Relaxed structures from a DFT study of an O vacancy in amorphous In-Ga-Zn oxide (In:Ga:Zn = 2:1:1)

They can include metastable forms and reference structures, such as a clean host or a free molecule. Learned potentials proposed many of the starting structures, and made any amorphous part.

A periodic cell (Ga18In36O98Zn18, charge +2), relaxed in HSE06:
170
Lattice="13.1053 0 0 0 13.1053 0 0 0 13.1053" pbc="T T T"
O 4.921 11.216 0.008
O 2.156 2.072 0.194
O 2.443 5.715 0.303
O 9.096 4.291 0.411
O 10.625 6.727 0.395
In 2.817 10.939 0.381
Zn 11.776 11.457 0.435
In 11.178 4.622 0.522
In 8.605 13.074 0.453
O 6.49 0.353 0.574
O 12.446 1.168 0.568
Ga 1.073 0.606 0.695
In 4.546 5.517 0.769
In 8.175 6.164 0.807
O 7.965 8.243 1.039
Ga 8.972 9.798 0.98
In 5.929 2.279 1.102
In 1.05 6.932 1.312
O 1.861 9.249 1.256
O 4.776 8.624 1.502
O 10.354 12.43 1.464
O 12.844 5.332 1.632
O 8.911 1.531 1.929
O 6.251 6.077 1.914
In 5.584 11.832 1.931
In 10.995 1.312 2.025
In 2.726 2.562 2.132
O 12.653 11.233 2.096
O 4.446 1.41 2.325
O 12.637 8.119 2.271
Ga 0.413 9.702 2.331
O 6.984 3.369 2.384
O 11.046 3.412 2.414
O 3.573 11.232 2.38
O 1.607 0.522 2.494
O 3.943 4.258 2.471
In 10.63 7.663 2.536
O 7.052 10.448 2.45
In 6.522 8.328 2.608
O 9.913 9.664 2.566
In 8.974 3.682 2.815
O 9.276 6.016 2.78
In 3.275 9.066 2.927
O 2.24 7.147 3.176
O 1.083 3.019 3.276
In 10.883 11.446 3.291
Zn 8.15 0.784 3.543
In 12.714 4.43 3.46
O 6.442 13.027 3.483
In 5.921 4.531 3.696
Zn 3.099 5.399 3.702
Zn 2.354 12.157 3.654
O 11.652 0.591 3.865
O 1.447 10.031 3.895
Ga 5.065 1.064 4.055
Zn 7.589 11.243 4.115
In 0.457 1.293 4.261
O 4.782 9.143 4.322
O 9.217 12.26 4.306
O 6.942 7.617 4.491
O 9.027 2.072 4.681
O 7.857 4.574 4.673
O 4.693 5.831 4.693
O 10.267 7.875 4.71
O 3.95 12.879 4.769
O 5.584 2.61 4.886
In 8.634 6.508 4.868
O 11.565 5.122 4.978
O 1.565 5.198 4.959
Ga 1.658 7.073 5.019
O 11.784 10.676 5.072
Zn 10.228 0.634 5.278
Ga 5.102 7.54 5.294
O 0.055 7.866 5.298
Ga 0.234 9.71 5.264
O 1.119 12.735 5.28
Zn 4.674 10.865 5.409
O 6.564 10.997 5.695
O 0.144 2.812 5.807
Zn 10.377 9.519 5.782
O 3.017 7.852 5.899
Ga 1.744 3.732 6.132
O 2.923 2.371 6.176
In 8.053 3.151 6.203
In 11.501 6.869 6.231
In 2.83 0.051 6.587
Zn 4.826 2.502 6.728
In 11.712 3.867 6.651
O 3.334 11.049 6.716
O 9.528 6.21 6.81
O 10.996 0.122 6.974
O 5.571 7.297 7.011
O 0.645 10.217 6.985
In 12.885 12.191 6.986
O 9.296 10.341 7.125
O 9.91 3.132 7.197
Ga 7.483 10.663 7.169
O 6.805 2.003 7.41
O 11.168 8.572 7.43
In 2.515 9.22 7.362
O 1.947 4.706 7.799
Zn 5.741 5.626 7.832
O 12.273 5.555 7.771
Zn 6.262 0.225 7.903
O 1.125 0.415 7.883
O 4.416 0.653 7.865
O 7.436 4.629 7.857
Zn 10.657 1.718 8.213
O 4.83 3.882 8.236
O 1.022 7.807 8.23
O 7.676 12.176 8.249
Ga 8.924 5.563 8.421
Zn 5.445 8.434 8.524
O 7.022 9.508 8.494
In 9.984 11.961 8.466
Ga 0.804 6.045 8.56
O 12.32 2.781 8.676
In 9.566 8.71 8.816
In 12.649 9.232 8.799
O 12.06 11.359 8.813
Ga 3.144 3.884 8.944
Zn 6.693 3.171 8.994
O 3.754 9.22 9.004
Ga 0.685 1.709 9.092
O 8.362 7.142 9.304
Zn 3.449 0.52 9.561
O 9.926 0.665 9.587
O 2.366 2.349 9.638
O 5.585 6.66 9.656
O 9.771 4.747 9.844
O 9.298 10.524 9.922
In 11.742 4.348 10.017
O 2.444 12.018 10.003
O 11.22 8.305 10.145
Ga 3.604 10.63 10.127
O 0.399 5.338 10.233
In 7.213 10.804 10.168
O 5.229 11.444 10.288
O 0.703 9.805 10.489
O 0.102 0.875 10.602
O 7.648 2.762 10.577
O 2.51 7.087 10.553
Ga 8.524 1.164 10.677
O 3.425 4.596 10.662
Ga 7.112 7.177 10.701
In 0.414 11.895 10.685
Ga 4.156 6.346 10.766
O 7.466 12.812 11.009
O 4.427 1.182 11.112
O 6.703 8.933 11.234
Ga 1.721 8.542 11.311
Zn 8.602 4.252 11.503
Zn 10.059 10.909 11.614
Zn 1.554 5.719 11.7
O 11.643 12.083 11.745
In 11.558 1.26 11.768
In 3.392 2.784 11.803
O 3.221 9.628 11.787
O 11.607 3.47 11.898
O 7.674 5.944 11.878
In 5.575 12.813 11.851
In 11.519 7.995 12.136
O 9.545 1.243 12.225
O 4.916 6.88 12.322
O 0.483 7.604 12.4
In 5.202 8.965 12.642
O 1.351 12.179 12.823
O 8.443 11.1 12.898
O 4.887 3.575 13.024
O 10.697 9.676 13.016

A periodic cell (Ga18In36O98Zn18, charge +2), relaxed in r2SCAN:
170
Lattice="13.1053 0 0 0 13.1053 0 0 0 13.1053" pbc="T T T"
O 5.324 3.561 0.041
O 2.244 2.064 0.235
O 8.846 4.123 0.33
O 2.44 5.6 0.339
O 4.258 12.38 0.29
O 6.622 0.672 0.409
O 10.44 6.558 0.373
Zn 11.759 11.389 0.4
O 12.361 1.142 0.494
In 2.777 10.981 0.525
In 11.032 4.467 0.557
In 8.473 12.765 0.591
Ga 1.028 0.654 0.68
In 7.23 2.725 0.695
Ga 8.957 9.67 0.704
In 4.559 5.399 0.831
In 8.053 6.162 0.872
O 7.762 8.286 1.068
In 1.049 6.854 1.326
O 1.808 9.179 1.288
O 10.323 12.291 1.431
O 4.806 8.865 1.48
O 12.757 5.283 1.593
O 8.816 1.384 1.813
In 10.882 1.245 1.96
O 6.25 5.845 1.952
O 12.572 11.117 2.097
In 5.295 12.464 2.087
In 2.834 2.407 2.227
O 12.569 8.032 2.236
O 10.998 3.364 2.432
Ga 0.367 9.613 2.376
O 9.77 9.61 2.409
O 6.854 10.989 2.4
O 1.546 0.474 2.485
O 3.975 4.166 2.56
In 10.564 7.661 2.57
O 3.486 11.191 2.566
O 4.477 1.291 2.656
O 7.358 3.308 2.721
In 6.502 8.925 2.738
O 9.21 6.06 2.844
In 3.229 9.045 2.935
O 2.253 7.066 3.203
O 1.114 2.973 3.272
In 10.822 11.329 3.279
Zn 7.825 1.497 3.472
In 9.308 4.014 3.546
In 12.771 4.395 3.451
In 5.986 4.53 3.711
O 6.534 0.176 3.791
O 11.565 0.574 3.818
Zn 3.128 5.324 3.764
Zn 2.318 12.148 3.754
O 1.387 9.901 3.94
In 0.384 1.249 4.221
Zn 7.544 11.609 4.154
O 4.739 9.136 4.312
Ga 5.064 1.169 4.401
O 6.865 7.736 4.399
O 9.351 11.976 4.56
O 10.265 7.93 4.721
O 9.064 2.194 4.831
O 4.716 5.809 4.763
O 11.328 4.946 4.867
O 3.992 12.846 4.929
O 7.836 4.753 4.973
O 1.535 5.133 4.991
In 8.501 6.75 5.019
Ga 1.705 7.015 5.064
O 11.838 10.657 5.136
Zn 10.088 0.543 5.219
O 5.737 2.707 5.176
Ga 5.084 7.554 5.308
O 0.061 7.751 5.299
Ga 0.235 9.602 5.341
O 1.121 12.723 5.285
Zn 4.685 10.881 5.427
O 6.568 10.766 5.585
O 0.159 2.764 5.822
Zn 10.344 9.6 5.8
O 3.055 7.792 5.975
O 2.982 2.318 6.249
Ga 1.774 3.666 6.19
In 11.473 6.824 6.192
In 7.881 3.155 6.397
In 11.677 3.77 6.639
In 2.837 13.057 6.706
O 3.366 10.966 6.772
O 10.979 0.223 6.935
O 9.496 6.355 6.863
In 12.795 12.134 6.903
Zn 4.836 2.419 7.003
O 5.687 7.38 7.028
O 0.705 10.173 7.026
O 9.123 10.073 7.152
Ga 7.4 10.776 7.162
O 9.814 3.3 7.356
O 11.254 8.539 7.415
In 2.579 9.173 7.48
O 6.77 2.046 7.747
O 12.298 5.506 7.663
O 7.96 12.466 7.667
O 1.96 4.689 7.835
O 4.504 0.544 7.947
Zn 5.685 5.675 7.857
O 1.094 0.215 7.963
O 7.371 4.669 8.028
Zn 10.516 1.733 8.188
O 1.054 7.764 8.283
Zn 6.416 0.241 8.364
O 4.795 3.942 8.384
Ga 8.925 5.563 8.413
In 9.892 11.996 8.358
Ga 0.779 5.998 8.548
O 12.276 2.717 8.637
Zn 5.517 8.53 8.551
In 9.594 8.693 8.725
O 6.664 10.04 8.668
O 11.878 11.275 8.667
In 12.709 9.262 8.761
Ga 0.624 1.618 9.048
Ga 3.092 3.864 9.064
O 8.313 7.189 9.234
O 3.796 9.23 9.171
Zn 6.569 3.262 9.262
O 2.286 2.289 9.51
Zn 3.447 0.65 9.575
O 9.962 0.704 9.672
O 5.546 6.672 9.675
O 9.266 10.542 9.848
O 9.846 4.92 9.875
In 11.746 4.215 10.045
O 0.359 5.307 10.246
O 2.714 12.081 10.23
O 11.21 8.568 10.258
O 0.803 9.845 10.446
Ga 3.73 10.578 10.38
O 7.095 12.936 10.396
O 0.083 0.851 10.618
O 2.496 7.053 10.619
In 7.328 10.693 10.611
Ga 8.433 1.104 10.681
Ga 7.137 7.068 10.665
O 7.668 2.781 10.755
O 3.395 4.546 10.809
Ga 4.15 6.326 10.823
In 0.659 11.939 10.834
O 4.646 1.462 10.87
Zn 10.705 10.452 11.078
O 6.858 8.741 11.32
O 5.322 10.955 11.264
Zn 8.72 4.321 11.41
Ga 1.709 8.528 11.365
In 11.394 1.051 11.666
Zn 1.583 5.609 11.705
O 11.767 11.918 11.68
O 11.338 3.335 11.885
O 7.695 5.903 11.891
In 5.502 13.011 11.891
O 3.174 9.586 11.977
In 3.719 2.804 12.071
O 9.384 0.912 12.246
In 11.485 7.791 12.186
O 4.901 6.812 12.401
O 0.449 7.544 12.406
In 5.278 8.878 12.624
O 8.14 10.954 12.727
O 10.627 9.572 12.882
O 1.21 12.137 12.921

A periodic cell (Ga18In36O98Zn18, charge +2), relaxed in HSE06:
170
Lattice="13.1053 0 0 0 13.1053 0 0 0 13.1053" pbc="T T T"
O 5.31 3.577 0.028
O 2.254 2.07 0.261
O 8.825 4.136 0.322
O 2.439 5.623 0.345
O 10.456 6.56 0.348
O 4.374 12.249 0.313
O 6.67 0.72 0.355
Zn 11.701 11.352 0.413
O 12.371 1.151 0.507
In 11.024 4.483 0.538
In 2.797 10.97 0.543
In 8.504 12.811 0.555
Ga 1.033 0.665 0.71
In 7.208 2.749 0.675
Ga 8.935 9.676 0.71
In 4.55 5.394 0.837
In 8.04 6.169 0.862
O 7.769 8.277 1.091
In 1.039 6.85 1.327
O 1.809 9.189 1.295
O 10.314 12.304 1.444
O 4.792 8.85 1.487
O 12.759 5.275 1.571
O 8.846 1.411 1.796
O 6.251 5.817 1.939
In 10.898 1.247 1.97
O 12.545 11.093 2.099
In 5.281 12.399 2.142
In 2.82 2.413 2.249
O 12.559 8.024 2.222
O 10.975 3.386 2.407
Ga 0.36 9.604 2.375
O 9.782 9.599 2.395
O 1.531 0.5 2.513
O 6.818 10.939 2.464
O 4.438 1.25 2.638
O 3.961 4.163 2.557
In 10.559 7.658 2.571
O 3.46 11.182 2.589
O 7.317 3.281 2.697
In 6.482 8.893 2.744
O 9.221 6.046 2.82
In 3.214 9.037 2.949
O 2.234 7.068 3.205
O 1.101 2.989 3.293
In 10.8 11.307 3.275
Zn 7.826 1.46 3.44
In 12.741 4.388 3.413
In 9.244 3.979 3.462
In 5.965 4.507 3.704
O 6.512 0.166 3.772
O 11.586 0.635 3.822
Zn 3.127 5.33 3.769
Zn 2.308 12.174 3.766
O 1.366 9.879 3.94
Zn 7.527 11.599 4.19
In 0.39 1.275 4.262
O 4.728 9.115 4.313
Ga 5.048 1.169 4.373
O 6.878 7.735 4.411
O 9.339 12.034 4.499
O 4.729 5.816 4.737
O 10.255 7.903 4.712
O 9.047 2.197 4.793
O 7.836 4.733 4.931
O 11.399 4.965 4.876
O 3.985 12.859 4.938
O 1.575 5.14 5.019
In 8.507 6.719 4.989
O 5.693 2.711 5.132
Ga 1.693 7.015 5.069
O 11.805 10.623 5.111
Zn 10.11 0.561 5.204
Ga 5.092 7.545 5.309
O 0.052 7.748 5.318
Ga 0.212 9.597 5.335
O 1.11 12.739 5.304
Zn 4.673 10.87 5.44
O 6.553 10.765 5.623
Zn 10.352 9.554 5.825
O 0.178 2.764 5.866
O 3.032 7.806 5.977
Ga 1.781 3.682 6.212
In 11.47 6.812 6.191
O 2.978 2.328 6.272
In 7.934 3.171 6.38
In 11.699 3.789 6.633
In 2.842 13.069 6.713
O 9.496 6.315 6.83
O 3.337 10.976 6.765
O 10.992 0.199 6.921
In 12.808 12.136 6.929
Zn 4.841 2.436 6.98
O 5.653 7.373 7.034
O 0.681 10.169 7.017
O 9.132 10.076 7.161
Ga 7.402 10.752 7.186
O 9.855 3.256 7.311
O 11.237 8.505 7.44
In 2.558 9.183 7.467
O 6.785 2.062 7.686
O 12.305 5.51 7.665
O 7.95 12.442 7.679
O 1.963 4.699 7.863
Zn 5.693 5.676 7.873
O 1.099 0.225 7.962
O 4.505 0.553 7.952
O 7.396 4.683 8.008
Zn 10.569 1.715 8.178
Zn 6.424 0.262 8.34
O 1.048 7.776 8.311
In 9.883 12 8.348
O 4.801 3.941 8.39
Ga 8.931 5.598 8.412
Ga 0.773 6.007 8.558
Zn 5.492 8.53 8.551
O 11.847 11.248 8.641
O 12.291 2.722 8.665
O 6.701 9.988 8.687
In 9.598 8.727 8.753
In 12.703 9.262 8.762
Ga 0.635 1.617 9.06
Ga 3.1 3.861 9.071
O 3.776 9.249 9.147
Zn 6.608 3.263 9.216
O 8.334 7.213 9.245
O 2.291 2.293 9.52
Zn 3.452 0.65 9.583
O 9.961 0.69 9.64
O 5.553 6.677 9.696
O 9.856 4.917 9.851
O 9.261 10.561 9.864
In 11.749 4.221 10.048
O 2.702 12.075 10.219
O 0.34 5.328 10.254
O 11.214 8.585 10.27
Ga 3.727 10.585 10.366
O 7.111 12.945 10.404
O 0.797 9.854 10.455
O 0.09 0.833 10.619
O 2.511 7.06 10.639
In 7.324 10.697 10.617
Ga 8.456 1.103 10.662
O 7.695 2.781 10.715
Ga 7.142 7.099 10.669
O 3.398 4.54 10.817
Ga 4.156 6.313 10.836
O 4.605 1.422 10.931
In 0.692 11.939 10.888
Zn 10.73 10.473 11.062
O 5.321 10.985 11.2
Zn 8.71 4.336 11.39
Ga 1.709 8.536 11.36
O 6.835 8.757 11.354
In 11.433 1.057 11.684
Zn 1.58 5.625 11.707
O 11.803 11.915 11.703
O 11.354 3.349 11.887
O 7.715 5.934 11.883
In 5.528 13 11.905
O 3.182 9.593 11.973
In 3.712 2.803 12.084
O 9.433 0.912 12.21
In 11.489 7.815 12.194
O 4.9 6.801 12.412
O 0.446 7.567 12.411
In 5.242 8.861 12.633
O 8.124 10.98 12.761
O 10.599 9.579 12.87
O 1.279 12.167 12.942

A periodic cell (Ga18In36O98Zn18, charge +2), relaxed in r2SCAN:
170
Lattice="13.1053 0 0 0 13.1053 0 0 0 13.1053" pbc="T T T"
O 4.96 11.198 0.029
O 2.14 2.016 0.188
O 2.453 5.679 0.299
O 9.07 4.331 0.437
O 10.592 6.749 0.378
In 2.833 10.92 0.357
Zn 11.785 11.474 0.426
In 11.207 4.643 0.487
In 8.606 13.089 0.522
O 6.488 0.39 0.579
O 12.42 1.146 0.566
Ga 1.039 0.558 0.686
In 4.546 5.511 0.766
In 8.154 6.276 0.769
Ga 8.978 9.805 0.929
O 7.792 8.349 0.986
In 5.837 2.311 1.07
O 1.889 9.21 1.249
In 1.083 6.939 1.303
O 10.351 12.402 1.503
O 12.842 5.365 1.633
O 4.822 8.512 1.559
O 6.316 5.802 1.876
O 8.966 1.575 1.95
In 5.525 11.974 1.957
In 11.015 1.309 2.079
In 2.69 2.485 2.144
O 12.685 11.23 2.075
O 4.427 1.304 2.321
O 12.676 8.124 2.292
Ga 0.454 9.705 2.33
O 11.058 3.442 2.401
O 3.561 11.217 2.375
O 1.579 0.475 2.495
O 3.962 4.158 2.462
In 10.678 7.662 2.539
O 9.893 9.621 2.516
O 7.041 10.619 2.478
O 6.981 3.061 2.562
In 8.97 3.835 2.598
O 9.254 6.076 2.743
In 6.557 8.575 2.749
In 3.303 9.042 2.934
O 2.286 7.1 3.167
O 1.033 2.975 3.255
In 10.926 11.387 3.292
O 6.462 0.003 3.54
Zn 7.807 1.348 3.484
In 12.723 4.444 3.469
In 5.957 4.512 3.692
Zn 3.11 5.324 3.666
Zn 2.323 12.105 3.663
O 11.605 0.524 3.915
O 1.497 10.016 3.901
Ga 5.003 1.068 4.107
Zn 7.626 11.479 4.118
In 0.415 1.254 4.28
O 4.846 9.146 4.321
O 6.934 7.543 4.477
O 7.939 4.517 4.615
O 9.399 11.796 4.633
O 4.682 5.787 4.689
O 10.279 7.915 4.704
O 3.932 12.834 4.771
O 8.932 1.84 4.902
O 5.561 2.607 4.925
O 1.568 5.149 4.929
In 8.668 6.492 4.865
O 11.54 5.146 4.975
Ga 1.704 7.021 5.007
O 11.896 10.677 5.101
Zn 10.091 0.396 5.307
Ga 5.085 7.502 5.292
O 0.108 7.825 5.282
Ga 0.298 9.664 5.292
O 1.124 12.694 5.28
Zn 4.7 10.869 5.423
Zn 10.331 9.642 5.705
O 6.568 11.074 5.68
O 0.133 2.797 5.804
O 3.069 7.831 5.867
Ga 1.749 3.689 6.125
O 2.926 2.323 6.16
In 11.514 6.903 6.231
In 8.054 3.14 6.252
In 2.819 0.013 6.609
In 11.701 3.868 6.644
O 3.369 11.016 6.735
Zn 4.823 2.471 6.772
O 9.535 6.231 6.814
O 10.988 0.109 7.017
O 5.594 7.277 7.003
O 0.701 10.189 7.016
In 12.862 12.145 6.957
Ga 7.502 10.685 7.134
O 9.305 10.302 7.178
O 9.892 3.215 7.294
O 11.219 8.62 7.377
In 2.559 9.179 7.377
O 6.776 1.998 7.47
O 1.952 4.685 7.774
Zn 5.725 5.609 7.829
O 12.261 5.553 7.795
Zn 6.266 0.204 7.938
O 1.108 0.382 7.889
O 4.418 0.634 7.876
O 7.424 4.621 7.854
Zn 10.643 1.72 8.197
O 4.828 3.876 8.247
O 1.059 7.771 8.204
O 7.716 12.19 8.243
Ga 8.926 5.548 8.411
Zn 5.465 8.426 8.509
O 7.001 9.53 8.455
In 9.998 11.965 8.51
Ga 0.816 6.02 8.557
O 12.326 2.769 8.66
In 9.585 8.701 8.753
In 12.681 9.207 8.789
O 12.089 11.348 8.842
Ga 3.138 3.885 8.949
Zn 6.671 3.174 9.033
O 3.776 9.17 9.037
Ga 0.679 1.69 9.091
O 8.349 7.148 9.251
Zn 3.458 0.479 9.571
O 2.373 2.334 9.636
O 5.592 6.647 9.642
O 9.979 0.704 9.651
O 9.753 4.769 9.869
O 9.313 10.502 9.933
In 11.735 4.36 9.978
O 2.451 11.983 9.999
O 11.235 8.232 10.088
Ga 3.624 10.598 10.145
In 7.222 10.808 10.14
O 0.434 5.293 10.228
O 5.23 11.457 10.262
O 0.694 9.773 10.516
O 0.13 0.881 10.63
O 7.635 2.786 10.613
O 2.513 7.074 10.553
Ga 8.526 1.188 10.704
O 3.418 4.604 10.661
Ga 7.126 7.192 10.656
In 0.402 11.88 10.656
Ga 4.17 6.36 10.771
O 7.468 12.829 10.969
O 4.419 1.165 11.12
O 6.726 8.941 11.203
Ga 1.743 8.529 11.332
Zn 8.6 4.275 11.495
Zn 10.039 10.95 11.615
In 11.529 1.258 11.743
Zn 1.574 5.687 11.692
O 11.624 12.094 11.741
In 3.33 2.762 11.772
O 3.258 9.599 11.801
O 11.584 3.479 11.877
O 7.704 5.977 11.851
In 5.594 12.8 11.851
In 11.526 8 12.095
O 9.52 1.27 12.271
O 4.948 6.884 12.327
O 0.487 7.575 12.396
In 5.324 8.954 12.721
O 1.317 12.128 12.813
O 8.428 11.131 12.88
O 4.863 3.585 12.955
O 10.687 9.68 12.983

A periodic cell (Ga18In36O98Zn18, charge +2), relaxed in HSE06:
170
Lattice="13.1053 0 0 0 13.1053 0 0 0 13.1053" pbc="T T T"
O 4.942 11.21 0.037
O 2.124 2.036 0.198
O 2.449 5.687 0.301
O 9.072 4.355 0.417
O 10.632 6.746 0.365
In 2.831 10.924 0.374
Zn 11.772 11.466 0.439
In 11.205 4.653 0.475
In 8.614 13.092 0.542
O 6.494 0.384 0.583
O 12.42 1.146 0.584
Ga 1.042 0.566 0.702
In 4.534 5.474 0.755
In 8.121 6.271 0.76
Ga 9.007 9.785 0.908
O 7.829 8.334 1.018
In 5.816 2.286 1.077
In 1.083 6.927 1.309
O 1.898 9.217 1.261
O 10.357 12.413 1.522
O 12.853 5.343 1.615
O 4.847 8.557 1.559
O 6.306 5.76 1.846
O 8.976 1.579 1.957
In 5.529 11.951 1.953
In 11.017 1.309 2.094
In 2.665 2.505 2.147
O 12.672 11.197 2.08
O 4.393 1.325 2.313
O 12.68 8.103 2.289
Ga 0.456 9.685 2.341
O 11.041 3.447 2.376
O 3.564 11.219 2.383
O 1.566 0.492 2.51
O 6.98 3.058 2.535
In 8.957 3.839 2.544
O 3.938 4.164 2.454
In 10.678 7.654 2.526
O 9.92 9.608 2.492
O 7.031 10.627 2.506
O 9.258 6.067 2.72
In 6.568 8.601 2.748
In 3.309 9.041 2.93
O 2.288 7.109 3.169
O 1.022 2.978 3.279
In 10.918 11.365 3.287
In 12.701 4.43 3.437
O 6.44 0.016 3.514
Zn 7.794 1.369 3.487
In 5.958 4.492 3.677
Zn 3.125 5.336 3.681
Zn 2.319 12.119 3.667
O 11.611 0.556 3.922
O 1.494 10.007 3.903
Ga 4.98 1.071 4.085
Zn 7.607 11.509 4.141
In 0.411 1.264 4.309
O 4.838 9.134 4.323
O 6.95 7.553 4.457
O 7.943 4.503 4.596
O 9.4 11.789 4.614
O 4.717 5.793 4.664
O 10.274 7.891 4.689
In 8.666 6.478 4.835
O 3.916 12.852 4.774
O 8.886 1.786 4.944
O 5.524 2.615 4.89
O 11.576 5.136 4.962
O 1.605 5.155 4.951
Ga 1.706 7.025 5.011
O 11.879 10.64 5.071
Zn 10.099 0.376 5.307
Ga 5.104 7.497 5.283
O 0.112 7.824 5.295
Ga 0.289 9.662 5.287
O 1.115 12.713 5.304
Zn 4.693 10.862 5.429
Zn 10.335 9.619 5.716
O 6.558 11.086 5.701
O 0.145 2.799 5.833
O 3.062 7.835 5.877
Ga 1.752 3.703 6.144
O 2.924 2.337 6.197
In 11.51 6.897 6.211
In 8.09 3.153 6.251
In 2.825 0.019 6.614
In 11.714 3.878 6.636
O 3.343 11.018 6.719
Zn 4.824 2.49 6.759
O 9.541 6.197 6.776
O 11.007 0.08 7.019
O 5.59 7.274 6.997
O 0.686 10.19 7.009
In 12.885 12.151 6.993
Ga 7.498 10.677 7.144
O 9.295 10.275 7.189
O 9.928 3.188 7.267
O 6.771 2.028 7.436
O 11.218 8.594 7.388
In 2.544 9.186 7.367
O 1.948 4.688 7.801
Zn 5.74 5.615 7.841
O 12.272 5.559 7.762
Zn 6.29 0.225 7.888
O 1.123 0.384 7.907
O 4.425 0.618 7.875
O 7.445 4.632 7.855
Zn 10.676 1.701 8.191
O 1.059 7.78 8.225
O 7.723 12.192 8.226
O 4.827 3.887 8.258
Ga 8.938 5.576 8.397
Zn 5.431 8.426 8.497
O 6.948 9.555 8.463
In 9.993 11.957 8.5
Ga 0.803 6.027 8.554
O 12.338 2.767 8.681
In 9.616 8.716 8.778
In 12.685 9.209 8.788
O 12.082 11.335 8.844
Zn 6.69 3.177 9.016
Ga 3.141 3.885 8.961
O 3.749 9.192 9.025
Ga 0.69 1.687 9.11
O 8.36 7.177 9.236
Zn 3.479 0.471 9.576
O 9.955 0.687 9.62
O 2.375 2.338 9.657
O 5.59 6.66 9.655
O 9.777 4.802 9.847
O 9.293 10.51 9.93
In 11.738 4.339 9.988
O 2.444 11.987 10.016
O 11.248 8.263 10.104
Ga 3.612 10.603 10.149
In 7.204 10.813 10.13
O 0.397 5.328 10.231
O 5.22 11.445 10.292
O 0.702 9.779 10.513
O 0.112 0.869 10.632
O 7.666 2.778 10.59
O 2.525 7.079 10.567
Ga 7.132 7.218 10.644
Ga 8.53 1.167 10.699
O 3.416 4.597 10.676
In 0.406 11.877 10.675
Ga 4.174 6.348 10.783
O 7.451 12.822 10.96
O 4.406 1.145 11.15
O 6.716 8.948 11.224
Ga 1.745 8.534 11.328
Zn 8.597 4.294 11.462
Zn 10.039 10.963 11.606
Zn 1.567 5.705 11.688
In 11.541 1.25 11.773
In 3.328 2.745 11.779
O 7.716 6.003 11.835
O 3.254 9.605 11.81
O 11.639 12.091 11.753
O 11.574 3.472 11.88
In 5.597 12.793 11.861
In 11.546 8 12.097
O 9.53 1.224 12.259
O 4.933 6.873 12.345
O 0.498 7.593 12.407
In 5.282 8.948 12.704
O 1.338 12.142 12.833
O 8.454 11.142 12.906
O 4.857 3.557 12.96
O 10.689 9.671 12.958
